Relaxed structures from a DFT study of CCN adsorbed on Ir(111)

They can include metastable forms and reference structures, such as a clean host or a free molecule. Learned potentials proposed many of the starting structures, and made any amorphous part.

A slab (C2Ir96N), relaxed in rev-vdW-DF2 with the first 64 atoms held:
99
Lattice="10.9144 0 0 -5.4572 9.4522 0 0 0 27.5" pbc="T T F"
Ir 1.364 0.788 6
Ir 4.093 0.788 6
Ir 6.822 0.788 6
Ir 9.55 0.788 6
Ir 0 3.151 6
Ir 2.729 3.151 6
Ir 5.457 3.151 6
Ir 8.186 3.151 6
Ir -1.364 5.514 6
Ir 1.364 5.514 6
Ir 4.093 5.514 6
Ir 6.822 5.514 6
Ir -2.729 7.877 6
Ir 0 7.877 6
Ir 2.729 7.877 6
Ir 5.457 7.877 6
Ir 0 0 8.228
Ir 2.729 0 8.228
Ir 5.457 0 8.228
Ir 8.186 0 8.228
Ir -1.364 2.363 8.228
Ir 1.364 2.363 8.228
Ir 4.093 2.363 8.228
Ir 6.822 2.363 8.228
Ir -2.729 4.726 8.228
Ir 0 4.726 8.228
Ir 2.729 4.726 8.228
Ir 5.457 4.726 8.228
Ir -4.093 7.089 8.228
Ir -1.364 7.089 8.228
Ir 1.364 7.089 8.228
Ir 4.093 7.089 8.228
Ir 0 1.575 10.456
Ir 2.729 1.575 10.456
Ir 5.457 1.575 10.456
Ir 8.186 1.575 10.456
Ir -1.364 3.938 10.456
Ir 1.364 3.938 10.456
Ir 4.093 3.938 10.456
Ir 6.822 3.938 10.456
Ir -2.729 6.301 10.456
Ir 0 6.301 10.456
Ir 2.729 6.301 10.456
Ir 5.457 6.301 10.456
Ir -4.093 8.665 10.456
Ir -1.364 8.665 10.456
Ir 1.364 8.665 10.456
Ir 4.093 8.665 10.456
Ir 1.364 0.788 12.684
Ir 4.093 0.788 12.684
Ir 6.822 0.788 12.684
Ir 9.55 0.788 12.684
Ir 0 3.151 12.684
Ir 2.729 3.151 12.684
Ir 5.457 3.151 12.684
Ir 8.186 3.151 12.684
Ir -1.364 5.514 12.684
Ir 1.364 5.514 12.684
Ir 4.093 5.514 12.684
Ir 6.822 5.514 12.684
Ir -2.729 7.877 12.684
Ir 0 7.877 12.684
Ir 2.729 7.877 12.684
Ir 5.457 7.877 12.684
Ir 0.003 0.002 14.895
Ir 2.734 0 14.907
Ir 8.187 0 14.901
Ir -1.347 2.369 14.911
Ir 1.364 2.369 14.901
Ir 4.098 2.36 14.895
Ir 6.83 2.362 14.896
Ir -2.716 4.729 14.901
Ir 0.002 4.725 14.885
Ir 2.723 4.723 14.901
Ir 5.46 4.722 14.907
Ir -4.089 7.087 14.898
Ir -1.361 7.077 14.901
Ir 1.367 7.071 14.911
Ir 4.093 7.085 14.895
Ir 0.005 9.446 14.896
Ir 0.016 1.527 17.079
Ir 2.746 1.568 17.086
Ir 5.473 1.566 17.08
Ir 8.196 1.57 17.084
Ir 4.107 3.927 17.086
Ir 6.837 3.924 17.082
Ir -2.757 6.318 17.078
Ir 2.779 6.312 17.079
Ir 5.468 6.296 17.082
Ir -4.082 8.658 17.082
Ir -1.344 8.658 17.082
Ir 1.374 8.658 17.084
Ir 4.103 8.659 17.081
Ir -1.398 3.91 17.164
Ir 1.433 3.899 17.166
Ir 0.008 6.345 17.164
C 0.025 4.712 18.379
C 0.027 4.71 19.781
N 0.03 4.709 20.951

A slab (C2Ir96N), relaxed in rev-vdW-DF2 with the first 64 atoms held:
99
Lattice="10.9144 0 0 -5.4572 9.4522 0 0 0 27.5" pbc="T T F"
Ir 1.364 0.788 6
Ir 4.093 0.788 6
Ir 6.822 0.788 6
Ir 9.55 0.788 6
Ir 0 3.151 6
Ir 2.729 3.151 6
Ir 5.457 3.151 6
Ir 8.186 3.151 6
Ir -1.364 5.514 6
Ir 1.364 5.514 6
Ir 4.093 5.514 6
Ir 6.822 5.514 6
Ir -2.729 7.877 6
Ir 0 7.877 6
Ir 2.729 7.877 6
Ir 5.457 7.877 6
Ir 0 0 8.228
Ir 2.729 0 8.228
Ir 5.457 0 8.228
Ir 8.186 0 8.228
Ir -1.364 2.363 8.228
Ir 1.364 2.363 8.228
Ir 4.093 2.363 8.228
Ir 6.822 2.363 8.228
Ir -2.729 4.726 8.228
Ir 0 4.726 8.228
Ir 2.729 4.726 8.228
Ir 5.457 4.726 8.228
Ir -4.093 7.089 8.228
Ir -1.364 7.089 8.228
Ir 1.364 7.089 8.228
Ir 4.093 7.089 8.228
Ir 0 1.575 10.456
Ir 2.729 1.575 10.456
Ir 5.457 1.575 10.456
Ir 8.186 1.575 10.456
Ir -1.364 3.938 10.456
Ir 1.364 3.938 10.456
Ir 4.093 3.938 10.456
Ir 6.822 3.938 10.456
Ir -2.729 6.301 10.456
Ir 0 6.301 10.456
Ir 2.729 6.301 10.456
Ir 5.457 6.301 10.456
Ir -4.093 8.665 10.456
Ir -1.364 8.665 10.456
Ir 1.364 8.665 10.456
Ir 4.093 8.665 10.456
Ir 1.364 0.788 12.684
Ir 4.093 0.788 12.684
Ir 6.822 0.788 12.684
Ir 9.55 0.788 12.684
Ir 0 3.151 12.684
Ir 2.729 3.151 12.684
Ir 5.457 3.151 12.684
Ir 8.186 3.151 12.684
Ir -1.364 5.514 12.684
Ir 1.364 5.514 12.684
Ir 4.093 5.514 12.684
Ir 6.822 5.514 12.684
Ir -2.729 7.877 12.684
Ir 0 7.877 12.684
Ir 2.729 7.877 12.684
Ir 5.457 7.877 12.684
Ir 0.01 0.001 14.903
Ir 5.456 -0.001 14.902
Ir -1.355 2.365 14.902
Ir 1.377 2.366 14.91
Ir 4.091 2.364 14.91
Ir 6.821 2.365 14.902
Ir -2.726 4.726 14.904
Ir -0.003 4.728 14.884
Ir 2.732 4.713 14.91
Ir 5.462 4.723 14.885
Ir -4.089 7.087 14.903
Ir -1.363 7.088 14.904
Ir 1.367 7.081 14.902
Ir 4.097 7.08 14.903
Ir -2.724 9.45 14.885
Ir 2.732 9.45 14.892
Ir 5.511 1.544 17.091
Ir -0.03 1.551 17.086
Ir 8.199 1.57 17.08
Ir -1.342 3.934 17.077
Ir 6.821 3.935 17.077
Ir -2.721 6.297 17.083
Ir 0.015 6.285 17.077
Ir 2.735 6.34 17.085
Ir 5.464 6.282 17.078
Ir -4.072 8.668 17.078
Ir -1.361 8.666 17.077
Ir 1.376 8.656 17.079
Ir 4.112 8.654 17.082
Ir 2.746 1.547 17.183
Ir 1.353 3.945 17.19
Ir 4.126 3.938 17.183
C 2.735 3.146 18.448
C 2.737 3.147 19.847
N 2.736 3.149 21.018
